Relaxed structures: Pbca HfO2(010) on 4H SiC(11-20)

2 cells of HfO2(010) on 1 of SiC(11-20), with [001] along [1-100]; the film is strained by +2.1% and −0.1% in the plane and −0.9% along its normal. The learned potential PET-MAD placed the film on the substrate, for up to three pairs of terminations. DFT then relaxed up to 6 Å on each side of the interface, with the rest of the substrate held and the rest of the film rigid, and the same atoms of each slab alone.

The strained slab of Pbca HfO2(010) alone (32 Hf and 64 O atoms), relaxed in r2SCAN+rVV10:
96
Lattice="5.3243 0 0 0 10.0628 0 0 0 33.6" pbc="T T F"
O 1.199 3.801 7.15
O 3.872 1.593 7.337
O 3.781 6.043 7.329
O 3.91 8.841 7.29
Hf 5.294 2.636 8.202
Hf 2.447 4.915 8.239
Hf 2.962 0.099 8.361
Hf 4.703 7.419 8.42
O 1.196 1.244 9.095
O 1.019 6.195 9.111
O 1.216 8.768 9.21
O 4.01 3.823 9.276
O 1.408 3.763 9.641
O 3.784 8.804 9.799
O 3.908 1.242 9.856
O 3.745 6.291 9.904
Hf 0.03 9.998 10.633
Hf 2.348 2.366 10.707
Hf 5.3 4.942 10.684
Hf 2.219 7.513 10.656
O 1.769 0.578 11.589
O 0.4 3.031 11.626
O 1.703 5.677 11.631
O 0.431 8.147 11.602
O 4.431 0.56 12.412
O 3.132 3.155 12.352
O 4.433 5.581 12.434
O 3.093 8.13 12.405
Hf 4.906 2.465 13.346
Hf 2.636 4.985 13.346
Hf 4.906 7.496 13.346
Hf 2.636 10.016 13.346
O 1.177 1.251 14.243
O 1.041 3.768 14.242
O 1.177 6.282 14.243
O 1.041 8.799 14.242
O 3.704 1.231 14.716
O 3.839 3.744 14.718
O 3.704 6.263 14.716
O 3.839 8.775 14.718
Hf 5.298 0.013 15.613
Hf 2.245 2.53 15.614
Hf 5.298 5.045 15.613
Hf 2.245 7.561 15.614
O 0.439 1.911 16.541
O 1.774 4.425 16.543
O 0.439 6.942 16.541
O 1.774 9.457 16.543
O 3.101 1.911 17.358
O 4.436 4.425 17.356
O 3.101 6.942 17.358
O 4.436 9.456 17.356
Hf 2.638 0.016 18.285
Hf 4.907 2.529 18.285
Hf 2.638 5.047 18.285
Hf 4.907 7.56 18.285
O 1.042 1.232 19.182
O 1.179 3.746 19.181
O 1.042 6.264 19.182
O 1.179 8.778 19.181
O 3.84 1.249 19.656
O 3.704 3.767 19.656
O 3.84 6.281 19.656
O 3.704 8.799 19.656
Hf 2.245 2.467 20.552
Hf 5.299 4.983 20.552
Hf 2.245 7.499 20.552
Hf 5.299 10.014 20.552
O 1.787 0.57 21.484
O 0.433 3.086 21.482
O 1.787 5.602 21.484
O 0.433 8.118 21.482
O 4.43 0.592 22.301
O 3.115 3.107 22.303
O 4.43 5.623 22.301
O 3.115 8.138 22.303
Hf 4.861 2.485 23.236
Hf 2.686 5 23.234
Hf 4.861 7.516 23.236
Hf 2.686 10.032 23.234
O 1.123 1.201 24.043
O 1.1 3.716 24.043
O 1.123 6.232 24.043
O 1.1 8.748 24.043
O 3.654 1.273 24.676
O 3.894 3.79 24.677
O 3.654 6.305 24.676
O 3.894 8.821 24.677
Hf 0.137 0.061 25.458
Hf 2.085 2.577 25.458
Hf 0.137 5.092 25.458
Hf 2.085 7.608 25.458
O 0.63 1.691 26.465
O 1.593 4.207 26.463
O 0.63 6.722 26.465
O 1.593 9.238 26.463
